Relaxed crystal structures

RhPtGa2 (Fm-3m), relaxed in r2SCAN:
{"group": "Fm-3m", "cell": {"a": 6.101}, "sites": [["Ga", "8c", 0.25, 0.25, 0.25], ["Rh", "4a", 0, 0, 0], ["Pt", "4b", 0.5, 0.5, 0.5]]}

Rh2Ga3 (P-3m1), relaxed in PBE:
{"group": "P-3m1", "cell": {"a": 4.212, "c": 5.186}, "sites": [["Rh", "2d", "1/3", "2/3", 0.1528], ["Ga", "2d", "1/3", "2/3", 0.6397], ["Ga", "1a", 0, 0, 0]]}

RhZnGa (Fdd2), relaxed in PBE:
{"group": "Fdd2", "cell": {"a": 4.779, "b": 8.847, "c": 8.11}, "sites": [["Rh", "8a", 0, 0, 0], ["Ga", "8a", 0, 0, 0.3285], ["Zn", "8a", 0, 0, 0.6689]]}

RhPtGa3 (P3m1), relaxed in r2SCAN:
{"group": "P3m1", "cell": {"a": 4.186, "c": 5.217}, "sites": [["Rh", "1b", "1/3", "2/3", 0.15], ["Pt", "1c", "2/3", "1/3", 0.8316], ["Ga", "1b", "1/3", "2/3", 0.6294], ["Ga", "1c", "2/3", "1/3", 0.3513], ["Ga", "1a", 0, 0, 0.0155]]}

NiRhGa3 (P3m1), relaxed in PBE:
{"group": "P3m1", "cell": {"a": 4.148, "c": 5.075}, "sites": [["Rh", "1b", "1/3", "2/3", 0.16], ["Ni", "1c", "2/3", "1/3", 0.8682], ["Ga", "1b", "1/3", "2/3", 0.6567], ["Ga", "1c", "2/3", "1/3", 0.3833], ["Ga", "1a", 0, 0, 0.0069]]}

Rh4Ga5 (C2/m), relaxed in r2SCAN:
{"group": "C2/m", "cell": {"a": 12.52, "b": 4.21, "c": 5.15, "beta": 105.84}, "sites": [["Rh", "4i", 0.3985, 0, 0.5794], ["Rh", "4i", 0.2057, 0, 0.8019], ["Ga", "2c", 0, 0, 0.5], ["Ga", "4i", 0.1896, 0, 0.2851], ["Ga", "4i", 0.4077, 0, 0.0873]]}

YRhGa (Pnma), relaxed in PBE:
{"group": "Pnma", "cell": {"a": 6.835, "b": 4.326, "c": 7.783}, "sites": [["Y", "4c", 0.0264, 0.25, 0.6887], ["Rh", "4c", 0.2707, 0.25, 0.3906], ["Ga", "4c", 0.156, 0.25, 0.0692]]}

Rh3Ga4 (R-3m), relaxed in r2SCAN:
{"group": "R-3m", "cell": {"a": 4.203, "c": 20.319}, "sites": [["Rh", "3a", 0, 0, 0], ["Rh", "6c", 0, 0, 0.253], ["Ga", "6c", 0, 0, 0.1298], ["Ga", "6c", 0, 0, 0.382]]}
